Relaxed structures: P-3m1 Pr2O3(0001) on P42/mnm SnO2(100)

5 cells of Pr2O3(0001) on 4 of SnO2(100), with [1-100] along [001]; the film is strained by −2.1% and −4.7% in the plane and +4.3% along its normal. The learned potential PET-MAD placed the film on the substrate, for up to three pairs of terminations. DFT then relaxed up to 6 Å on each side of the interface, with the rest of the substrate held and the rest of the film rigid, and the same atoms of each slab alone.

The interface (109 O, 30 Pr and 32 Sn atoms), relaxed in r2SCAN+rVV10:
171
Lattice="-6.4097 0 0 -3.2048 -9.5039 0 0 0 50.4" pbc="T T F"
O -6.411 -7.779 6.532
O -3.206 -7.779 6.532
O -6.411 -3.027 6.532
O -3.206 -3.027 6.532
Sn -8.013 -7.183 7.566
Sn -4.808 -7.183 7.566
Sn -4.808 -2.431 7.566
Sn -1.603 -2.431 7.566
O -6.41 -6.079 8.425
O -3.205 -6.079 8.425
O -6.41 -1.327 8.425
O -3.205 -1.327 8.425
O -8.013 -8.531 9.083
O -4.809 -8.531 9.083
O -4.809 -3.779 9.083
O -1.604 -3.779 9.083
Sn -6.411 -9.499 9.968
Sn -3.206 -9.499 9.968
Sn -6.411 -4.747 9.968
Sn -3.206 -4.747 9.968
O -8.013 -5.681 10.876
O -4.809 -5.681 10.876
O -4.809 -0.93 10.876
O -1.604 -0.93 10.876
O -6.41 -8.053 11.427
O -3.205 -8.053 11.427
O -6.41 -3.301 11.427
O -3.205 -3.301 11.427
Sn -8.012 -7.128 12.34
Sn -4.807 -7.128 12.34
Sn -4.807 -2.376 12.34
Sn -1.602 -2.376 12.34
O -6.41 -6.204 13.264
O -3.205 -6.204 13.264
O -6.41 -1.452 13.264
O -3.205 -1.452 13.264
O -8.012 -8.58 13.792
O -4.807 -8.58 13.792
O -4.807 -3.828 13.792
O -1.602 -3.828 13.792
Sn -6.41 -4.752 14.716
Sn -3.205 -4.752 14.716
Sn -3.205 0 14.716
Sn 0 0 14.716
O -8.012 -5.676 15.64
O -4.807 -5.676 15.64
O -4.807 -0.923 15.64
O -1.602 -0.923 15.64
O -6.41 -8.052 16.169
O -3.205 -8.052 16.169
O -6.41 -3.3 16.169
O -3.205 -3.3 16.169
Sn -8.012 -7.128 17.092
Sn -4.807 -7.128 17.092
Sn -4.807 -2.376 17.092
Sn -1.602 -2.376 17.092
O -6.41 -6.204 18.015
O -3.205 -6.204 18.015
O -6.41 -1.452 18.015
O -3.205 -1.452 18.015
O -8.012 -8.58 18.544
O -4.807 -8.58 18.544
O -4.807 -3.828 18.544
O -1.602 -3.828 18.544
Sn -6.41 -4.752 19.468
Sn -3.205 -4.752 19.468
Sn -3.205 0 19.468
Sn 0 0 19.468
O -1.606 -0.953 20.334
O -8.014 -5.683 20.378
O -4.804 -5.686 20.387
O -4.805 -0.929 20.371
O -6.398 -8.054 20.939
O -6.398 -3.338 20.943
O -3.216 -3.328 20.933
O -3.214 -8.075 20.97
Sn -8.004 -7.123 21.84
Sn -4.812 -2.351 21.849
Sn -1.602 -2.397 21.795
Sn -4.811 -7.095 21.874
O -6.458 -1.369 22.621
O -6.431 -6.132 22.741
O -3.168 -1.415 22.659
O -3.174 -6.163 22.763
O -4.779 -3.782 23.309
O -7.973 -8.46 23.393
O -4.861 -8.512 23.368
O -1.59 -3.741 23.395
Sn -3.227 -9.494 24.149
Sn -6.371 -4.725 24.227
Sn -3.202 -4.736 24.239
Sn -3.209 -0.1 24.202
O -4.881 -1.17 24.715
O -4.805 -5.836 25.025
O -1.569 -0.97 25.183
O -7.994 -5.524 25.345
O -3.166 -8.303 25.842
O -6.066 -3.683 25.973
O -3.387 -3.593 26.016
O -6.693 -8.972 26.181
Pr -4.688 -1.754 26.855
Pr -7.909 -7.266 26.959
Pr -4.64 -5.292 27.247
Pr -1.471 -3.381 27.22
Pr -4.658 -9.168 27.301
O -6.689 -1.513 27.903
O -5.739 -7.151 28.508
O -2.552 -5.257 28.556
O -2.954 -1.599 28.609
O -8.908 -8.533 28.697
O -5.678 -3.88 28.758
Pr -6.998 -9.133 30.21
Pr -0.537 -1.55 30.238
Pr -3.671 -7.209 30.311
Pr -6.883 -5.351 30.296
Pr -3.752 -3.406 30.284
O -4.787 -9.13 30.857
O -1.55 -3.441 30.942
O -4.807 -1.506 30.995
O -7.931 -7.231 31.066
O -4.736 -5.327 31.057
O -6.94 -9.13 32.771
O -3.735 -7.229 32.771
O -6.94 -5.328 32.771
O -3.735 -3.427 32.771
O -0.53 -1.526 32.771
Pr -4.772 -9.129 33.483
Pr -7.976 -7.228 33.483
Pr -4.772 -5.327 33.483
Pr -1.567 -3.427 33.483
Pr -4.772 -1.526 33.483
O -9.059 -9.131 35.046
O -5.854 -7.231 35.046
O -2.649 -5.33 35.046
O -5.854 -3.429 35.046
O -2.649 -1.528 35.046
Pr -6.939 -9.128 36.608
Pr -3.734 -7.227 36.608
Pr -6.939 -5.327 36.608
Pr -3.734 -3.426 36.608
Pr -0.529 -1.525 36.608
O -4.773 -9.129 37.32
O -7.978 -7.228 37.32
O -4.773 -5.328 37.32
O -1.568 -3.427 37.32
O -4.773 -1.526 37.32
O -6.95 -9.129 39.103
O -3.745 -7.228 39.103
O -6.95 -5.327 39.103
O -3.745 -3.427 39.103
O -0.54 -1.526 39.103
Pr -4.785 -9.13 39.85
Pr -7.99 -7.229 39.85
Pr -4.785 -5.328 39.85
Pr -1.58 -3.427 39.85
Pr -4.785 -1.527 39.85
O -9.08 -9.126 41.426
O -5.875 -7.225 41.426
O -2.671 -5.324 41.426
O -5.875 -3.423 41.426
O -2.671 -1.523 41.426
Pr -6.991 -9.128 43.029
Pr -3.786 -7.228 43.029
Pr -6.991 -5.327 43.029
Pr -3.786 -3.426 43.029
Pr -0.581 -1.525 43.029
O -4.826 -9.129 43.77
O -8.03 -7.228 43.77
O -4.826 -5.327 43.77
O -1.621 -3.426 43.77
O -4.826 -1.526 43.77

The strained slab of P-3m1 Pr2O3(0001) alone (45 O and 30 Pr atoms), relaxed in r2SCAN+rVV10:
75
Lattice="-6.4097 0 0 -3.2048 -9.5039 0 0 0 30.72" pbc="T T F"
O -6.852 -9.131 6.744
O -3.647 -7.23 6.745
O -6.852 -5.329 6.744
O -3.647 -3.428 6.746
O -6.852 -1.528 6.744
Pr -4.686 -9.131 7.477
Pr -7.89 -7.23 7.477
Pr -4.686 -5.329 7.478
Pr -1.481 -3.428 7.477
Pr -4.686 -1.527 7.477
O -9.004 -9.132 9.052
O -5.799 -7.229 9.052
O -2.594 -5.329 9.052
O -5.799 -3.428 9.052
O -2.594 -1.526 9.052
Pr -6.898 -9.132 10.608
Pr -3.694 -7.231 10.607
Pr -6.899 -5.33 10.608
Pr -3.694 -3.429 10.607
Pr -6.898 -1.528 10.607
O -4.732 -9.131 11.331
O -7.937 -7.231 11.331
O -4.732 -5.33 11.331
O -1.527 -3.429 11.331
O -4.732 -1.528 11.331
O -6.914 -9.132 13.088
O -3.709 -7.231 13.088
O -6.914 -5.33 13.088
O -3.709 -3.429 13.088
O -6.914 -1.529 13.088
Pr -4.746 -9.131 13.801
Pr -7.951 -7.23 13.801
Pr -4.746 -5.33 13.801
Pr -1.541 -3.429 13.801
Pr -4.746 -1.528 13.801
O -9.033 -9.134 15.363
O -5.828 -7.233 15.363
O -2.623 -5.332 15.363
O -5.828 -3.431 15.363
O -2.623 -1.53 15.363
Pr -6.913 -9.13 16.925
Pr -3.708 -7.23 16.925
Pr -6.913 -5.329 16.925
Pr -3.708 -3.428 16.925
Pr -6.913 -1.527 16.925
O -4.747 -9.131 17.637
O -7.952 -7.231 17.637
O -4.747 -5.33 17.637
O -1.542 -3.429 17.637
O -4.747 -1.528 17.637
O -6.924 -9.131 19.421
O -3.719 -7.231 19.421
O -6.924 -5.33 19.421
O -3.719 -3.429 19.421
O -6.924 -1.528 19.421
Pr -4.759 -9.132 20.167
Pr -7.964 -7.231 20.167
Pr -4.759 -5.33 20.167
Pr -1.554 -3.43 20.167
Pr -4.759 -1.529 20.167
O -9.054 -9.128 21.743
O -5.849 -7.227 21.743
O -2.645 -5.326 21.743
O -5.85 -3.426 21.743
O -2.645 -1.525 21.743
Pr -6.965 -9.131 23.347
Pr -3.76 -7.23 23.347
Pr -6.965 -5.329 23.347
Pr -3.76 -3.428 23.347
Pr -0.555 -1.528 23.347
O -4.8 -9.131 24.087
O -8.005 -7.23 24.087
O -4.8 -5.329 24.087
O -1.595 -3.429 24.087
O -4.8 -1.528 24.087
